Relaxed point defects in Y2S3 (Pnma)

Each is one defect in a periodic cell, named by the atoms that it adds and removes. Nearby atoms may have rearranged, and its site needn't be the most stable one. Unless it was free, the lattice is the bulk crystal's, which may come from another functional.

One S vacancy (S47Y32, charge +2), relaxed in r2SCAN+rVV10:
79
Lattice="7.2912 -7.7462 0 7.2912 7.7462 0 0 0 15.1537" pbc="T T T"
Y 5.336 -4.839 0.659
Y 5.329 -0.972 0.66
Y 12.629 -0.972 0.659
Y 5.329 2.907 0.661
S 8.188 -4.837 1.012
S 8.162 -0.95 1.023
S 8.162 2.885 1.023
S 8.187 6.772 1.011
S 3.702 -2.91 1.636
S 10.995 -2.901 1.635
S 3.688 0.967 1.623
S 10.998 0.968 1.635
Y 8.314 -2.892 3.075
Y 1.051 0.967 3.072
Y 8.322 0.967 3.093
Y 8.314 4.826 3.075
S 6.202 -4.844 3.322
S 13.494 -0.966 3.322
S 6.17 -0.949 3.333
S 6.17 2.886 3.333
S 9.841 -4.81 4.27
S 2.548 -1 4.269
S 9.853 -0.976 4.273
S 9.853 2.912 4.273
Y 11.947 0.969 4.446
Y 4.666 -2.904 4.467
Y 4.633 0.968 4.52
Y 4.667 4.843 4.467
S 7.334 -2.81 5.942
S 7.436 0.969 5.925
S 7.332 4.744 5.942
S 7.464 -6.779 6.001
S 4.601 -4.838 6.553
S 11.892 -0.973 6.552
S 4.439 -0.843 6.717
S 4.439 2.776 6.72
Y 8.902 -4.705 6.865
Y 1.61 -1.108 6.864
Y 9.079 -0.951 6.935
Y 9.08 2.888 6.935
Y 5.591 -2.891 8.234
Y 5.902 0.966 8.155
Y 12.936 0.967 8.22
Y 5.591 4.827 8.234
S 2.769 -2.908 8.62
S 10.06 -2.901 8.619
S 10.081 0.968 8.603
S 7.357 -4.88 9.173
S 7.289 -1.02 9.235
S 7.289 2.953 9.234
S 7.356 6.815 9.174
S 4.505 0.967 10.531
Y 9.926 -0.932 10.692
Y 9.926 2.866 10.692
Y 9.885 -4.709 10.815
Y 2.594 -1.103 10.815
S 4.769 -2.949 10.88
S 12.078 0.968 10.876
S 4.769 4.883 10.88
S 1.105 0.967 11.796
S 8.346 0.967 11.837
S 8.355 -2.836 11.876
S 8.354 4.771 11.876
Y 6.212 -0.955 12.028
Y 6.213 2.891 12.029
Y 6.259 -4.853 12.108
Y 13.551 -0.957 12.108
S 3.56 -0.982 13.479
S 10.865 -0.954 13.521
S 3.56 2.915 13.479
S 10.864 2.888 13.521
S 6.404 -6.779 14.138
S 6.37 -2.893 14.134
S 6.316 0.967 14.078
S 6.369 4.827 14.134
Y 9.222 -2.884 14.521
Y 1.934 0.967 14.494
Y 9.212 0.967 14.49
Y 9.222 4.819 14.52

One Y vacancy (S48Y31, charge -3), loosely relaxed in r2SCAN+rVV10:
79
Lattice="7.2912 -7.7462 0 7.2912 7.7462 0 0 0 15.1537" pbc="T T T"
Y 5.359 -0.958 0.646
Y 5.359 2.891 0.646
Y 5.419 -4.829 0.697
Y 12.709 -0.98 0.698
S 8.198 -4.752 0.982
S 8.201 -0.953 1.021
S 8.204 2.888 1.018
S 8.196 6.689 0.984
S 3.732 -2.902 1.568
S 11.024 -2.91 1.567
S 3.783 0.967 1.586
S 11.059 0.969 1.618
Y 8.297 -2.991 3.089
Y 8.299 0.965 3.125
Y 8.298 4.927 3.091
S 6.148 -4.728 3.326
S 13.436 -1.083 3.329
S 6.169 -0.943 3.32
S 6.174 2.878 3.316
S 9.815 -4.793 4.272
S 2.529 -1.016 4.269
S 9.823 -0.965 4.254
S 9.819 2.899 4.255
Y 4.49 0.973 4.366
Y 12.111 0.971 4.417
Y 4.604 -2.871 4.467
Y 4.603 4.801 4.468
S 7.355 -2.887 5.999
S 7.399 0.967 5.976
S 7.356 4.822 5.998
S 7.315 -6.778 6.061
S 11.833 -0.978 6.556
S 4.551 -0.936 6.56
S 4.549 2.87 6.564
S 11.832 2.912 6.56
Y 8.985 -4.854 6.886
Y 1.694 -0.956 6.884
Y 9.019 -0.969 6.911
Y 9.018 2.903 6.911
Y 5.59 -2.894 8.207
Y 5.596 0.967 8.2
Y 12.91 0.966 8.218
Y 5.589 4.83 8.206
S 2.748 -2.892 8.6
S 10.04 -2.918 8.601
S 2.738 0.967 8.614
S 10.056 0.968 8.608
S 7.233 -0.965 9.219
S 7.232 2.901 9.219
S 7.212 -4.823 9.252
S 7.214 6.757 9.252
Y 9.904 -4.854 10.684
Y 2.612 -0.959 10.686
Y 9.927 -0.97 10.674
Y 9.926 2.904 10.674
S 4.749 -2.9 10.876
S 4.754 0.967 10.866
S 12.052 0.968 10.891
S 4.749 4.835 10.876
S 8.403 -2.896 11.838
S 8.416 0.968 11.843
S 8.402 4.831 11.839
S 1.106 0.968 11.894
Y 6.269 -4.84 12.074
Y 6.263 -0.963 12.052
Y 13.561 -0.97 12.072
Y 6.262 2.899 12.051
S 10.887 -0.965 13.501
S 3.565 -0.94 13.507
S 3.565 2.876 13.507
S 10.885 2.898 13.505
S 6.389 -6.779 14.148
S 6.382 -2.875 14.09
S 6.42 0.967 14.098
S 6.381 4.81 14.091
Y 9.236 -2.912 14.506
Y 9.264 0.964 14.517
Y 9.236 4.852 14.506
Y 1.908 0.968 14.664

One Y vacancy (S48Y31, charge -2, atomic moments summing to 0.7 μB), relaxed in r2SCAN+rVV10:
79
Lattice="7.2912 -7.7462 0 7.2912 7.7462 0 0 0 15.1537" pbc="T T T"
Y 5.367 -0.961 0.65
Y 5.367 2.899 0.646
Y 5.387 -4.831 0.709
Y 12.688 -0.976 0.703
S 8.198 -4.749 0.961
S 8.203 -0.961 1.013
S 8.197 2.893 1.019
S 8.201 6.692 0.965
S 3.717 -2.893 1.581
S 11.011 -2.914 1.58
S 3.79 0.969 1.577
S 11.041 0.965 1.627
Y 8.284 -2.967 3.111
Y 8.293 0.968 3.138
Y 8.287 4.902 3.109
S 6.149 -4.728 3.317
S 13.44 -1.088 3.313
S 6.171 -0.937 3.313
S 6.165 2.873 3.316
S 9.81 -4.799 4.254
S 2.518 -1.018 4.262
S 9.821 -0.965 4.255
S 9.825 2.898 4.255
Y 4.487 0.965 4.371
Y 12.114 0.965 4.423
Y 4.604 -2.866 4.462
Y 4.601 4.806 4.463
S 7.354 -2.885 5.992
S 7.392 0.967 5.974
S 7.354 4.816 5.994
S 7.309 -6.783 6.056
S 4.542 -0.936 6.549
S 4.538 2.875 6.545
S 11.83 -0.979 6.551
S 11.833 2.916 6.552
Y 8.971 -4.856 6.888
Y 1.681 -0.957 6.893
Y 9.012 -0.966 6.916
Y 9.017 2.9 6.915
Y 5.588 -2.896 8.206
Y 5.592 0.967 8.198
Y 12.904 0.966 8.215
Y 5.587 4.832 8.207
S 2.748 -2.894 8.604
S 10.039 -2.922 8.6
S 2.737 0.966 8.613
S 10.055 0.966 8.611
S 7.215 -4.824 9.248
S 7.226 -0.963 9.217
S 7.225 2.902 9.216
S 7.213 6.761 9.252
Y 9.906 -4.851 10.679
Y 2.618 -0.962 10.68
Y 9.929 -0.97 10.668
Y 9.928 2.903 10.669
S 4.754 -2.901 10.878
S 4.757 0.969 10.87
S 12.053 0.97 10.891
S 4.751 4.837 10.88
S 8.406 -2.893 11.849
S 8.419 0.967 11.846
S 8.406 4.831 11.847
S 1.112 0.965 11.906
Y 6.272 -0.962 12.045
Y 6.275 2.9 12.044
Y 6.277 -4.843 12.059
Y 13.566 -0.968 12.059
S 3.584 -0.957 13.511
S 10.902 -0.95 13.509
S 3.589 2.885 13.507
S 10.902 2.891 13.506
S 6.376 -2.898 14.11
S 6.421 0.965 14.106
S 6.383 4.832 14.108
S 6.38 -6.772 14.16
Y 9.271 -2.899 14.504
Y 9.266 0.973 14.523
Y 9.259 4.826 14.508
Y 1.939 0.97 14.661

One interstitial S atom (S49Y32, charge -2), loosely relaxed in r2SCAN+rVV10:
81
Lattice="7.2912 -7.7462 0 7.2912 7.7462 0 0 0 15.1537" pbc="T T T"
Y 5.324 -4.864 0.649
Y 5.324 -0.946 0.648
Y 12.613 -0.969 0.675
Y 5.324 2.902 0.677
S 8.119 -4.865 0.982
S 0.96 -0.901 0.959
S 8.117 -0.947 0.984
S 8.254 2.835 0.956
S 3.725 -2.905 1.61
S 10.708 -2.907 1.572
S 3.672 0.954 1.581
S 10.963 0.981 1.579
S 6.232 4.842 2.073
Y 8.326 0.915 3.044
Y 1.033 1.017 3.045
Y 8.553 4.839 3.035
Y 8.304 -2.907 3.066
S 6.183 -4.768 3.327
S 6.182 -1.045 3.327
S 13.49 -0.495 3.376
S 6.201 2.43 3.373
Y 4.795 4.842 4.232
S 9.849 -4.826 4.274
S 9.85 -0.987 4.273
S 2.554 -0.938 4.3
S 9.846 2.87 4.3
Y 4.709 -2.906 4.546
Y 4.623 0.878 4.569
Y 11.915 1.057 4.572
S 7.373 4.84 5.883
S 7.367 -2.906 6.007
S 7.388 -6.731 6.058
S 7.388 0.919 6.056
S 4.571 2.886 6.549
S 4.541 -4.809 6.627
S 4.542 -1.002 6.627
S 11.862 -0.951 6.55
Y 9.037 -4.831 6.929
Y 1.677 -0.966 6.946
Y 9.036 -0.981 6.929
Y 8.969 2.901 6.947
Y 5.614 0.973 8.239
Y 12.905 0.963 8.241
Y 5.57 4.84 8.16
Y 5.622 -2.906 8.27
S 2.741 -2.904 8.617
S 10.041 -2.905 8.607
S 2.763 0.966 8.613
S 10.054 0.97 8.613
S 7.238 -0.965 9.249
S 7.221 2.929 9.207
S 7.22 6.753 9.206
S 7.237 -4.845 9.251
Y 9.914 -4.845 10.687
Y 2.629 -0.97 10.679
Y 9.912 -0.968 10.687
Y 9.922 2.904 10.679
S 4.753 4.84 10.838
S 4.748 -2.905 10.889
S 4.755 0.971 10.888
S 12.044 0.962 10.888
S 8.372 -2.906 11.831
S 1.096 0.955 11.829
S 8.389 0.981 11.827
S 8.409 4.84 11.824
Y 6.261 -4.847 12.063
Y 6.264 -0.963 12.064
Y 13.557 -0.987 12.054
Y 6.265 2.921 12.053
S 3.577 -0.982 13.488
S 10.849 -0.995 13.479
S 3.555 2.928 13.482
S 10.865 2.915 13.491
S 6.368 4.839 14.04
S 6.359 -2.907 14.122
S 6.376 0.97 14.103
S 13.667 0.965 14.104
Y 9.178 -2.903 14.492
Y 1.952 0.969 14.48
Y 9.243 0.958 14.479
Y 9.194 4.843 14.498

One interstitial Y atom (S48Y33, charge +3), loosely relaxed in r2SCAN+rVV10:
81
Lattice="7.2912 -7.7462 0 7.2912 7.7462 0 0 0 15.1537" pbc="T T T"
Y 13.232 -0.97 0.328
Y 5.419 -4.761 0.556
Y 5.296 -0.969 0.624
Y 5.419 2.816 0.556
S 8.157 -4.891 1.032
S 8.129 -0.97 1.045
S 8.157 2.95 1.032
S 1.139 -0.97 1.052
S 3.748 -2.902 1.605
S 3.747 0.961 1.606
S 10.92 -3.388 1.705
S 10.919 1.445 1.709
Y 10.574 -0.972 1.817
S 13.233 -0.97 3.092
Y 0.973 0.976 3.115
Y 8.262 4.828 3.114
Y 8.127 -3.037 3.23
Y 8.125 1.095 3.23
S 6.131 -4.852 3.3
S 6.136 -0.972 3.308
S 6.129 2.91 3.3
S 9.778 -4.89 4.318
S 2.471 -0.972 4.256
S 9.737 -0.97 4.263
S 9.777 2.95 4.317
Y 4.595 -2.88 4.476
Y 4.596 0.939 4.476
Y 11.959 1.053 4.591
Y 4.668 4.753 4.59
S 7.287 -6.81 5.906
S 7.328 -2.916 5.939
S 7.327 0.974 5.939
S 7.286 4.866 5.907
S 4.516 -0.972 6.53
S 11.778 -0.972 6.527
S 4.516 2.882 6.567
S 11.806 2.921 6.567
Y 8.944 -4.874 6.943
Y 1.677 -0.971 6.913
Y 8.944 2.931 6.942
Y 8.93 -0.97 6.96
Y 5.57 -2.903 8.204
Y 5.569 0.96 8.204
Y 12.855 0.965 8.225
Y 5.563 4.839 8.226
S 2.735 -2.9 8.574
S 10.025 -2.924 8.564
S 2.735 0.957 8.574
S 10.025 0.981 8.565
S 7.201 -4.852 9.193
S 7.231 -0.971 9.177
S 7.202 2.909 9.192
S 7.221 6.775 9.156
Y 9.906 -0.972 10.54
Y 9.955 -4.846 10.64
Y 2.695 -0.972 10.623
Y 9.954 2.902 10.639
S 4.772 -2.907 10.849
S 4.773 0.966 10.849
S 12.03 0.912 10.904
S 4.739 4.892 10.905
S 8.454 -2.879 11.807
S 8.454 0.937 11.806
S 1.18 0.966 11.789
S 8.472 4.838 11.788
Y 6.421 6.776 11.843
Y 6.324 -4.827 11.936
Y 6.325 2.887 11.935
Y 6.311 -0.971 12.002
S 3.621 -0.97 13.481
S 3.619 2.925 13.488
S 10.911 2.88 13.488
S 6.487 -6.723 14.008
S 10.889 -0.971 14.035
S 6.487 4.781 14.009
S 6.414 -2.876 14.068
S 6.416 0.935 14.066
Y 9.169 -3.013 14.449
Y 9.17 1.071 14.448
Y 2.041 0.978 14.46
Y 9.332 4.828 14.459

S in place of one Y atom (S49Y31, charge +1), loosely relaxed in r2SCAN+rVV10:
80
Lattice="7.2912 -7.7462 0 7.2912 7.7462 0 0 0 15.1537" pbc="T T T"
Y 5.363 -4.846 0.636
Y 12.655 -0.967 0.636
Y 5.324 -0.967 0.683
Y 5.323 2.902 0.679
S 8.19 -4.829 1.014
S 8.19 -0.994 0.976
S 8.188 2.928 0.972
S 8.19 6.762 1.015
S 3.711 -2.916 1.64
S 11.007 -2.895 1.64
S 3.691 0.967 1.638
S 10.995 0.967 1.592
Y 8.349 0.969 2.889
Y 8.302 -2.899 3.106
Y 1.011 0.968 3.086
Y 8.302 4.831 3.105
S 6.176 -4.824 3.298
S 13.469 -0.985 3.298
S 6.217 2.825 3.35
S 6.218 -0.891 3.352
S 9.799 -4.836 4.265
S 2.505 -0.975 4.262
S 9.78 -0.891 4.263
S 9.78 2.825 4.264
Y 4.656 -2.861 4.465
Y 11.96 0.968 4.455
Y 4.656 4.799 4.461
Y 4.595 0.968 4.572
S 7.337 -6.779 5.93
S 7.369 -2.862 5.967
S 7.368 4.796 5.966
S 7.21 0.972 6.356
S 4.56 -4.835 6.521
S 4.488 -0.981 6.549
S 11.85 -0.976 6.518
S 4.49 2.916 6.55
Y 8.969 -4.856 6.949
Y 1.677 -0.957 6.949
Y 9.091 -0.991 6.916
Y 9.091 2.93 6.917
Y 5.482 -2.859 8.152
Y 12.915 0.965 8.216
Y 5.482 4.799 8.151
S 6.255 0.969 8.348
S 9.957 -2.851 8.634
S 2.601 0.967 8.624
S 10.076 0.969 8.616
S 9.959 4.788 8.635
S 7.191 -0.769 9.146
S 7.19 2.707 9.147
S 7.153 -4.755 9.194
S 7.156 6.691 9.197
Y 9.931 -4.881 10.63
Y 2.643 -0.934 10.631
Y 10.025 -0.959 10.751
S 4.812 0.965 10.815
Y 10.025 2.89 10.75
S 4.776 -2.854 10.855
S 12.098 0.967 10.89
S 4.774 4.785 10.855
S 8.387 -2.851 11.79
S 1.116 0.967 11.846
S 8.402 0.966 11.834
S 8.387 4.784 11.789
Y 6.306 -4.818 12.037
Y 13.598 -0.993 12.035
Y 6.224 -0.94 12.137
Y 6.226 2.873 12.135
S 3.582 -0.961 13.515
S 10.889 -0.982 13.499
S 3.58 2.895 13.514
S 10.889 2.916 13.499
S 6.398 -6.78 14.117
S 6.389 -2.906 14.128
S 6.39 4.84 14.126
S 6.393 0.965 14.167
Y 9.235 -2.916 14.476
Y 1.938 0.966 14.517
Y 9.262 0.966 14.463
Y 9.235 4.851 14.475

S in place of one Y atom (S49Y31, charge +3), loosely relaxed in r2SCAN+rVV10:
80
Lattice="7.2912 -7.7462 0 7.2912 7.7462 0 0 0 15.1537" pbc="T T T"
Y 5.361 -4.834 0.646
Y 12.642 -0.973 0.645
Y 5.321 -0.97 0.678
Y 5.319 2.907 0.682
S 8.195 -4.836 1.012
S 8.184 -0.981 0.975
S 8.194 2.917 0.966
S 8.212 6.754 1.009
S 3.705 -2.912 1.647
S 10.997 -2.89 1.642
S 3.689 0.971 1.643
S 10.997 0.976 1.594
Y 8.361 0.966 2.891
Y 8.302 -2.889 3.086
Y 1.024 0.976 3.087
Y 8.307 4.82 3.095
S 6.186 -4.818 3.306
S 13.484 -0.98 3.297
S 6.215 -0.892 3.365
S 6.217 2.834 3.357
S 9.817 -4.81 4.263
S 2.524 -0.991 4.261
S 9.787 -0.895 4.269
S 9.788 2.828 4.268
Y 11.955 0.973 4.435
Y 4.656 4.815 4.44
Y 4.657 -2.871 4.452
Y 4.595 0.971 4.538
S 7.358 -6.781 5.93
S 7.348 -2.833 5.969
S 7.349 4.766 5.962
S 7.228 0.967 6.334
S 4.57 -4.818 6.524
S 11.868 -0.994 6.521
S 4.454 -0.901 6.622
S 4.466 2.829 6.632
Y 8.952 -4.812 6.903
Y 1.657 -1.007 6.903
Y 9.112 -0.996 6.923
Y 9.111 2.928 6.925
Y 5.51 -2.846 8.142
Y 5.507 4.777 8.135
Y 12.899 0.965 8.195
S 6.298 0.969 8.278
S 9.961 -2.876 8.638
S 10.082 0.962 8.609
S 9.962 4.803 8.641
S 2.462 0.96 8.696
S 7.204 -0.763 9.135
S 7.205 2.699 9.136
S 7.198 -4.805 9.193
S 7.209 6.744 9.202
Y 9.928 -4.829 10.705
Y 2.637 -0.991 10.71
Y 10.023 -0.946 10.748
S 4.807 -2.885 10.838
S 4.73 0.968 10.751
Y 10.025 2.873 10.75
S 4.804 4.82 10.831
S 12.102 0.97 10.885
S 8.373 -2.833 11.793
S 8.382 0.963 11.826
S 8.37 4.757 11.799
S 1.108 0.964 11.871
Y 6.295 -4.824 12.08
Y 13.584 -0.975 12.067
Y 6.219 -0.942 12.123
Y 6.211 2.874 12.122
S 3.588 -0.973 13.496
S 10.894 -0.981 13.491
S 3.584 2.904 13.488
S 10.899 2.908 13.493
S 6.392 -6.779 14.13
S 6.391 -2.896 14.132
S 6.366 0.976 14.149
S 6.373 4.839 14.132
Y 9.257 0.962 14.45
Y 9.232 -2.907 14.479
Y 1.953 0.965 14.524
Y 9.238 4.838 14.475

S in place of one Y atom (S49Y31, charge -1), loosely relaxed in r2SCAN+rVV10:
80
Lattice="7.2912 -7.7462 0 7.2912 7.7462 0 0 0 15.1537" pbc="T T T"
Y 5.353 -4.854 0.645
Y 5.354 -0.96 0.649
Y 12.662 -0.978 0.635
Y 5.364 2.898 0.617
S 8.197 -4.848 1.007
S 8.199 -0.975 1.013
S 8.202 2.898 1.014
S 8.203 6.771 1.017
S 3.732 -2.908 1.618
S 11.02 -2.914 1.584
S 3.728 0.978 1.601
S 11.027 0.955 1.628
Y 8.306 -2.91 3.093
Y 1.044 0.966 3.093
Y 8.322 0.972 3.131
Y 8.314 4.835 3.107
S 6.193 -4.844 3.306
S 6.183 -0.971 3.293
S 13.488 -0.967 3.305
S 6.184 2.927 3.278
S 9.831 -4.843 4.236
S 2.553 -0.964 4.246
S 9.862 -0.997 4.244
S 9.854 2.927 4.272
Y 4.666 -2.898 4.486
Y 11.977 0.966 4.497
Y 4.663 4.827 4.515
Y 4.743 1.004 4.609
S 7.41 0.971 5.807
S 7.382 -6.756 5.948
S 7.351 -2.884 5.948
S 7.366 4.839 5.945
S 4.513 -0.959 6.52
S 4.516 2.963 6.549
S 11.844 -0.968 6.563
S 11.823 2.9 6.573
Y 9.02 -4.793 6.903
Y 1.7 -0.968 6.902
Y 8.974 -0.925 6.862
Y 8.924 2.868 6.953
Y 5.502 -2.832 8.244
Y 12.896 0.965 8.216
Y 5.619 4.73 8.238
S 2.735 -2.901 8.579
S 9.963 -2.826 8.62
S 10.029 0.937 8.602
S 2.689 1.004 8.621
S 5.067 0.167 8.871
S 7.207 -4.804 9.201
S 7.221 6.765 9.19
S 7.074 -0.883 9.262
S 7.293 2.905 9.3
Y 9.883 -4.813 10.642
Y 2.687 -0.977 10.594
Y 9.871 2.915 10.623
Y 9.999 -0.944 10.704
S 4.739 -2.936 10.912
S 4.764 0.957 10.907
S 12.062 0.971 10.876
S 4.763 4.835 10.875
S 8.41 -2.871 11.837
S 1.135 0.962 11.833
S 8.432 0.942 11.861
S 8.451 4.894 11.862
Y 6.279 -4.856 12.046
Y 13.613 -0.963 12.026
Y 6.381 2.953 11.969
Y 6.302 -1.016 12.106
S 3.615 -0.973 13.531
S 10.897 -0.973 13.518
S 3.588 2.885 13.462
S 10.882 2.891 13.533
S 6.415 -6.786 14.116
S 6.417 -2.926 14.135
S 6.405 0.971 14.091
S 6.419 4.834 14.103
Y 9.266 -2.914 14.505
Y 1.972 0.957 14.501
Y 9.253 0.959 14.517
Y 9.265 4.839 14.517

S in place of one Y atom (S49Y31, charge -3), loosely relaxed in r2SCAN+rVV10:
80
Lattice="7.2912 -7.7462 0 7.2912 7.7462 0 0 0 15.1537" pbc="T T T"
Y 5.315 -0.954 0.582
Y 5.347 2.889 0.613
Y 5.403 -4.852 0.681
Y 12.705 -0.977 0.67
S 8.179 -0.916 0.923
S 8.206 6.673 0.936
S 8.209 -4.742 0.963
S 8.196 2.873 0.962
S 3.72 -2.925 1.521
S 11.032 -2.893 1.495
S 3.811 0.964 1.555
S 11.03 0.959 1.587
Y 8.172 -2.843 2.886
Y 8.342 4.88 3
Y 8.354 0.969 3.06
S 6.175 -4.757 3.312
S 6.186 -1.002 3.259
S 13.523 -1.002 3.286
S 6.201 2.884 3.288
S 9.824 -0.975 4.208
S 9.83 2.869 4.234
S 2.591 -1.207 4.281
S 9.816 -4.118 4.422
Y 12.105 0.966 4.441
S 2.2 1.594 4.406
Y 4.652 -2.939 4.522
Y 4.714 0.882 4.46
Y 4.851 4.905 4.534
S 7.385 0.93 5.938
S 7.225 -2.92 6.047
S 7.336 4.82 5.996
S 7.113 -6.866 6.197
S 4.541 -0.953 6.593
S 11.765 -1.007 6.582
S 4.562 2.844 6.551
S 11.764 2.878 6.581
Y 1.685 -0.95 6.847
Y 8.893 -4.933 6.864
Y 8.971 -1.052 6.868
Y 8.983 2.886 6.895
Y 5.546 -2.926 8.228
Y 5.57 0.956 8.214
Y 5.552 4.799 8.215
Y 12.798 0.939 8.285
S 9.995 -2.979 8.571
S 2.695 0.947 8.598
S 9.978 0.926 8.591
S 9.994 4.85 8.577
S 7.2 -0.989 9.217
S 7.21 2.884 9.207
S 7.165 -4.863 9.266
S 7.165 6.74 9.267
Y 9.882 -1.002 10.639
Y 9.893 2.89 10.648
Y 9.867 -4.876 10.658
Y 2.571 -0.975 10.658
S 4.72 0.952 10.849
S 4.705 -2.912 10.874
S 11.982 0.952 10.915
S 4.709 4.817 10.859
S 8.372 -2.917 11.813
S 8.391 0.953 11.805
S 8.376 4.81 11.811
S 1.084 0.948 11.888
Y 6.241 -0.976 12.025
Y 13.533 -0.983 12.045
Y 6.237 2.886 12.025
Y 6.241 -4.856 12.054
S 10.876 -0.969 13.461
S 3.549 -0.948 13.472
S 3.554 2.861 13.468
S 10.881 2.897 13.47
S 6.383 -6.78 14.135
S 6.37 -2.895 14.071
S 6.402 0.969 14.052
S 6.369 4.808 14.061
Y 9.251 -2.919 14.45
Y 9.26 0.974 14.448
Y 9.226 4.834 14.457
Y 1.908 0.963 14.646

S in place of one Y atom (S49Y31, charge +2, atomic moments summing to 0.7 μB), loosely relaxed in r2SCAN+rVV10:
80
Lattice="7.2912 -7.7462 0 7.2912 7.7462 0 0 0 15.1537" pbc="T T T"
Y 5.361 -4.842 0.643
Y 12.654 -0.969 0.642
Y 5.323 -0.969 0.683
Y 5.324 2.904 0.682
S 8.191 -4.829 1.016
S 8.185 -0.985 0.97
S 8.183 2.918 0.971
S 8.192 6.763 1.012
S 3.71 -2.916 1.642
S 11.003 -2.893 1.64
S 3.69 0.969 1.639
S 10.997 0.967 1.593
Y 8.359 0.967 2.885
Y 8.305 -2.89 3.087
Y 1.017 0.968 3.081
Y 8.305 4.826 3.088
S 6.183 -4.82 3.305
S 13.474 -0.987 3.303
S 6.216 -0.89 3.357
S 6.215 2.826 3.356
S 9.808 -4.82 4.26
S 2.516 -0.988 4.258
S 9.787 -0.894 4.267
S 9.785 2.828 4.265
Y 11.959 0.969 4.441
Y 4.658 -2.863 4.459
Y 4.658 4.802 4.455
Y 4.591 0.968 4.553
S 7.364 -6.779 5.937
S 7.351 -2.829 5.962
S 7.351 4.764 5.961
S 7.231 0.969 6.336
S 4.576 -4.826 6.52
S 11.868 -0.986 6.52
S 4.468 -0.924 6.609
S 4.471 2.857 6.609
Y 8.952 -4.797 6.902
Y 1.662 -1.016 6.901
Y 9.114 -0.993 6.923
Y 9.114 2.929 6.923
Y 5.498 4.789 8.15
Y 5.501 -2.855 8.15
Y 12.908 0.967 8.207
S 6.294 0.969 8.287
S 9.969 -2.861 8.637
S 10.084 0.967 8.61
S 9.971 4.794 8.638
S 2.484 0.966 8.669
S 7.203 -0.764 9.135
S 7.203 2.701 9.136
S 7.201 -4.791 9.191
S 7.202 6.726 9.191
Y 9.931 -4.823 10.706
Y 2.641 -0.994 10.704
S 4.796 -2.88 10.848
Y 10.027 -0.946 10.753
S 4.739 0.965 10.764
Y 10.025 2.876 10.754
S 4.795 4.812 10.846
S 12.104 0.968 10.886
S 8.373 -2.827 11.794
S 1.117 0.964 11.846
S 8.385 0.965 11.829
S 8.373 4.76 11.794
Y 6.301 -4.827 12.068
Y 13.591 -0.983 12.063
Y 6.207 -0.936 12.128
Y 6.21 2.87 12.127
S 3.575 -0.969 13.508
S 10.888 -0.98 13.499
S 3.576 2.903 13.503
S 10.892 2.914 13.498
S 6.401 -6.778 14.123
S 6.384 -2.899 14.129
S 6.384 4.836 14.127
S 6.373 0.966 14.152
Y 9.231 -2.913 14.479
Y 1.938 0.971 14.52
Y 9.257 0.97 14.454
Y 9.228 4.842 14.48

S in place of one Y atom (S49Y31, charge -2, atomic moments summing to 0.7 μB), loosely relaxed in r2SCAN+rVV10:
80
Lattice="7.2912 -7.7462 0 7.2912 7.7462 0 0 0 15.1537" pbc="T T T"
Y 5.293 -0.949 0.586
Y 5.338 2.895 0.629
Y 5.391 -4.846 0.674
Y 12.701 -0.982 0.675
S 8.167 -0.903 0.922
S 8.197 -4.731 0.95
S 8.186 2.875 0.977
S 8.198 6.676 0.951
S 3.714 -2.923 1.533
S 11.014 -2.897 1.533
S 3.78 0.975 1.596
S 11.026 0.956 1.598
Y 8.141 -2.821 2.851
Y 8.323 4.871 3.008
Y 8.337 0.97 3.067
S 6.173 -4.761 3.302
S 6.171 -0.991 3.265
S 13.504 -1.025 3.294
S 6.175 2.866 3.3
S 9.809 -1.006 4.215
S 9.827 2.863 4.239
S 2.589 -1.227 4.294
S 2.057 1.526 4.325
S 9.715 -4.229 4.352
Y 12.068 0.966 4.383
Y 4.656 -2.953 4.51
Y 4.685 0.863 4.473
Y 4.793 4.887 4.501
S 7.365 0.933 5.939
S 7.281 -2.925 6.043
S 7.333 4.805 5.987
S 7.235 -6.839 6.08
S 11.819 -0.969 6.549
S 4.514 2.841 6.528
S 4.555 -0.965 6.59
S 11.804 2.868 6.566
Y 1.716 -0.996 6.88
Y 8.984 -1.016 6.877
Y 8.991 2.872 6.894
Y 8.94 -4.893 6.972
Y 5.57 -2.921 8.226
Y 5.581 0.954 8.219
Y 5.569 4.811 8.2
Y 12.827 0.949 8.267
S 10.024 -2.941 8.58
S 2.714 0.935 8.61
S 10.006 0.933 8.592
S 10.012 4.827 8.582
S 7.195 -4.864 9.247
S 7.214 -0.984 9.214
S 7.21 2.889 9.193
S 7.186 6.755 9.226
Y 9.893 -4.874 10.698
Y 2.591 -0.976 10.68
Y 9.895 -0.988 10.657
Y 9.901 2.892 10.659
S 4.722 -2.911 10.873
S 4.734 0.958 10.858
S 12.014 0.963 10.891
S 4.727 4.827 10.859
S 8.378 -2.915 11.81
S 8.387 0.96 11.812
S 8.377 4.819 11.812
S 1.086 0.95 11.888
Y 6.248 -0.972 12.036
Y 6.242 2.897 12.039
Y 6.249 -4.848 12.071
Y 13.54 -0.98 12.058
S 10.878 -0.959 13.467
S 3.544 -0.942 13.485
S 3.55 2.865 13.484
S 10.879 2.9 13.471
S 6.368 -2.882 14.077
S 6.387 0.978 14.067
S 13.666 0.965 14.138
S 6.364 4.81 14.074
Y 9.246 -2.908 14.445
Y 9.252 0.983 14.45
Y 9.22 4.839 14.468
Y 1.89 0.965 14.651
